Relaxed surfaces of LaC2BrO6 (C2/c)

Miller indices refer to the conventional cell with roughly a = 9.7 Å, b = 9.5 Å, c = 7.9 Å, beta = 124.1°. A slab's termination, or an adsorbate's site, needn't be the most stable one. Unless it was free, the lattice is the bulk crystal's, which may come from another functional.

A (22-1) slab (8 Br, 16 C, 8 La and 48 O atoms), relaxed in r2SCAN+rVV10:
80
Lattice="6.678 0 0 0.4482 12.9685 0 0 0 28.2258" pbc="T T F"
O 5.773 5.518 7.843
O 2.572 7.052 8.352
O 2.488 9.202 8.53
O 4.495 11.494 8.746
O 6.458 12.578 8.698
O 1.657 0.951 8.847
O 6.471 10.407 8.822
C 5.749 11.479 8.76
La 2.114 11.47 8.945
Br 2.287 5.289 9.021
C 5.646 5.396 9.025
O 3.627 1.993 9.147
C 2.367 2.009 9.157
C 2.495 8.103 9.151
Br 5.832 8.244 9.308
O 1.648 3.034 9.475
La 6.011 1.916 9.564
O 5.579 4.292 9.739
O 5.523 6.436 9.93
O 2.453 8.007 10.409
O 2.19 11.892 11.201
O 5.598 0.431 11.674
O 5.486 2.577 11.87
La 5.1 5.017 12.073
Br 5.498 11.451 12.245
O 2.811 3.645 12.251
O 0.786 4.659 12.341
C 2.024 4.71 12.323
O 2.713 5.79 12.357
C 5.454 1.451 12.503
C 2.142 11.771 12.452
Br 2.111 1.781 12.614
O 4.892 7.423 12.573
C 5.573 8.51 12.587
O 6.811 8.566 12.602
O 4.785 9.574 12.619
La 2.496 8.207 12.746
O 2.142 10.642 13.05
O 2.063 12.795 13.256
O 5.33 1.346 13.73
O 5.159 5.245 14.496
O 2.197 6.765 14.97
O 2.117 8.918 15.176
La 1.763 11.352 15.48
Br 1.7 4.811 15.612
O 6.153 9.985 15.607
O 4.126 10.994 15.624
C 5.365 11.05 15.639
C 5.035 5.14 15.723
O 6.045 12.137 15.653
C 2.117 7.788 15.774
O 1.098 0.801 15.869
C 1.787 1.881 15.903
O 3.025 1.932 15.885
O 1 2.947 15.974
Br 5.439 8.109 15.981
La 5.389 1.575 16.153
O 5.003 4.014 16.356
O 4.891 6.16 16.552
O 2.069 7.667 17.025
O 1.806 11.552 17.817
O 4.966 0.155 18.296
O 4.91 2.299 18.487
La 4.478 4.675 18.662
O 2.163 3.557 18.751
Br 5.106 11.316 18.918
O 0.184 4.598 19.079
C 1.444 4.582 19.069
C 1.764 11.456 19.075
C 4.843 1.195 19.201
Br 1.524 1.302 19.205
La 2.145 8.089 19.281
O 2.154 5.64 19.378
O 4.466 9.152 19.404
O 4.479 6.981 19.528
C 5.188 8.081 19.465
O 6.442 8.066 19.48
O 1.771 10.358 19.696
O 1.687 12.508 19.874
O 4.717 1.073 20.383

A (11-1) slab (4 Br, 8 C, 4 La and 24 O atoms), relaxed in r2SCAN+rVV10 with the first 20 atoms held:
40
Lattice="6.678 0 0 -2.867 7.3837 0 0 0 28.3765" pbc="T T F"
O 1.102 0.683 11.696
C 1.79 1.624 12.239
La 5.398 1.275 12.312
O 3.031 1.663 12.254
O -1.527 5.245 12.457
O 1.012 2.532 12.801
Br 1.707 4.408 13.334
C -1.624 4.615 13.522
O 5.028 3.332 13.606
O 2.189 6.395 13.665
O -1.74 5.181 14.711
O 4.965 0.861 14.77
C 2.073 6.962 14.854
Br -1.259 7.168 15.042
O 2.303 1.661 15.575
O 1.975 6.332 15.92
O 0.284 2.53 16.122
C 1.525 2.569 16.138
La 4.595 2.918 16.065
O 2.213 3.51 16.681
Br 1.6 3.798 8.676
O 0.347 2.338 8.849
O 2.812 5.763 9.019
C -0.784 2.719 9.447
O -1.138 3.932 9.483
O 5.24 1.787 9.977
C 2.107 6.283 9.982
O 0.856 6.456 9.958
La -1.555 6.078 10.251
O 2.809 6.61 11.025
O 4.317 4.966 17.352
La 2.003 5.498 18.126
O 4.753 2.406 18.4
O -0.408 5.12 18.418
C -1.659 5.293 18.394
O 4.453 0.261 18.893
C 4.099 1.474 18.93
O 4.315 5.813 19.357
O 2.968 1.855 19.527
Br 1.715 0.394 19.701

A (010) slab (6 Br, 12 C, 6 La and 36 O atoms), relaxed in r2SCAN+rVV10:
60
Lattice="7.9408 0 0 -2.2847 7.9889 0 0 0 27.9791" pbc="T T F"
O 2.229 2.411 7.58
O -0.543 5.578 7.58
O 4.207 1.454 7.675
O 5.419 6.535 7.675
Br 0.843 3.994 7.844
La 5.956 0 8.065
C 3.359 2.293 8.187
C 6.268 5.696 8.187
O 3.662 2.935 9.238
O 5.964 5.054 9.238
O 7.223 1.117 9.579
O 2.404 6.872 9.579
C -0.243 1.911 10.434
C 1.929 6.078 10.434
Br 1.985 0 10.742
O 0.967 1.789 10.912
O 7.058 2.905 10.903
O 2.569 5.084 10.903
O 0.719 6.2 10.912
La 4.813 3.994 10.973
La 0.843 3.994 12.424
O 4.87 1.759 12.464
O 3.065 2.939 12.513
O -1.379 5.05 12.513
O 4.756 6.23 12.464
Br 5.956 0 12.619
C 3.66 1.899 12.971
C 5.966 6.09 12.971
O 3.163 1.126 13.812
O -1.477 6.863 13.812
O -0.335 2.869 14.168
O 2.02 5.12 14.168
C 7.109 2.095 15.008
C 2.518 5.894 15.008
Br 4.813 3.994 15.36
O -0.237 1.056 15.466
O 5.899 2.236 15.516
O 3.728 5.753 15.516
O 1.922 6.933 15.466
La 1.985 0 15.555
La 5.956 0 17.006
O 3.711 1.089 17.076
O 1.861 2.205 17.067
O -0.176 5.784 17.067
O 5.916 6.9 17.076
Br 0.843 3.994 17.237
C 3.071 2.084 17.545
C -1.386 5.905 17.545
O 3.546 2.877 18.4
O 6.08 5.111 18.4
O 7.107 1.059 18.741
O 2.52 6.929 18.741
C 7.41 1.702 19.792
C 2.216 6.287 19.792
La 4.813 3.994 19.914
Br 1.985 0 20.135
O 6.561 2.54 20.304
O 3.065 5.449 20.304
O 0.599 1.584 20.399
O 1.087 6.405 20.399

A (22-1) slab (12 Br, 24 C, 12 La and 72 O atoms), relaxed in r2SCAN+rVV10 with the first 40 atoms held:
120
Lattice="6.678 0 0 0.4482 12.9685 0 0 0 34.882" pbc="T T F"
O 5.151 5.218 14.476
O 2.189 6.79 15.037
O 2.098 8.939 15.189
La 1.728 11.359 15.418
O 6.114 10.016 15.548
Br 1.707 4.868 15.637
O 4.095 11.038 15.644
C 5.336 11.081 15.64
C 5.054 5.137 15.711
O 6.024 12.165 15.701
C 2.073 7.832 15.842
O 1.102 0.803 15.853
C 1.79 1.888 15.914
O 3.031 1.93 15.91
Br 5.419 8.101 15.917
O 1.012 2.953 16.006
La 5.398 1.61 16.136
O 5.028 4.029 16.365
O 4.938 6.178 16.517
O 1.975 7.75 17.078
O 1.788 11.596 17.804
O 5.056 0.199 18.365
O 4.965 2.348 18.517
La 4.595 4.768 18.746
O 2.303 3.425 18.876
O 0.284 4.447 18.972
C 1.525 4.489 18.968
O 2.213 5.574 19.029
Br 5.023 11.245 18.965
C 1.691 11.514 19.039
C 4.94 1.241 19.171
Br 1.608 1.51 19.245
O 4.417 7.181 19.181
C 5.106 8.265 19.242
O 6.347 8.308 19.238
O 4.327 9.33 19.334
La 2.035 7.987 19.464
O 1.665 10.407 19.693
O 1.575 12.556 19.845
O 4.842 1.159 20.406
O 5.874 5.504 7.837
O 2.665 7.042 8.399
O 2.572 9.19 8.614
O 4.573 11.495 8.711
C 5.827 11.479 8.735
O 6.537 12.579 8.689
O 1.739 0.946 8.842
O 6.548 10.406 8.789
La 2.193 11.465 8.922
C 5.738 5.385 9.018
Br 2.379 5.275 9.055
C 2.45 2 9.162
O 3.709 1.982 9.154
C 2.58 8.08 9.216
Br 5.914 8.231 9.291
O 1.733 3.023 9.49
La 6.094 1.907 9.574
O 5.663 4.283 9.733
O 5.608 6.428 9.919
O 2.531 7.96 10.468
O 2.255 11.895 11.179
O 5.651 0.425 11.677
O 5.518 2.572 11.87
La 5.132 5.012 12.061
Br 5.552 11.435 12.249
O 2.845 3.638 12.276
O 0.818 4.647 12.367
C 2.055 4.702 12.361
O 2.745 5.78 12.42
C 2.191 11.766 12.427
C 5.491 1.445 12.5
Br 2.143 1.782 12.615
O 4.956 7.414 12.553
C 5.637 8.501 12.577
O 6.874 8.561 12.597
O 4.844 9.564 12.615
La 2.56 8.194 12.805
O 2.2 10.633 13.021
O 2.082 12.784 13.235
O 5.358 1.339 13.728
O 4.635 5.039 21.154
O 1.682 6.562 21.647
O 1.564 8.713 21.861
La 1.204 11.152 22.077
Br 1.172 4.595 22.267
O 5.597 9.782 22.267
O 3.568 10.785 22.285
C 4.805 10.845 22.305
O 5.485 11.932 22.329
C 4.502 4.932 22.382
O 0.57 0.598 22.462
C 1.26 1.675 22.521
O 2.498 1.731 22.515
C 1.573 7.58 22.455
O 0.47 2.74 22.605
Br 4.889 7.91 22.633
La 4.862 1.366 22.821
O 4.475 3.806 23.012
O 4.342 5.952 23.205
O 1.508 7.451 23.703
O 1.232 11.386 24.414
O 4.833 12.918 24.963
O 4.33 2.094 25.149
La 3.899 4.47 25.308
O 1.582 3.354 25.392
Br 4.528 11.115 25.591
C 0.865 4.378 25.72
O 6.284 4.396 25.728
C 1.184 11.266 25.666
Br 0.936 1.103 25.827
C 4.255 0.992 25.864
O 1.577 5.431 26.04
La 1.571 7.881 25.96
C 4.614 7.867 26.147
O 3.893 8.94 26.093
O 3.905 6.767 26.193
O 5.869 7.851 26.171
O 1.191 10.155 26.268
O 1.098 12.304 26.483
O 4.119 0.873 27.045
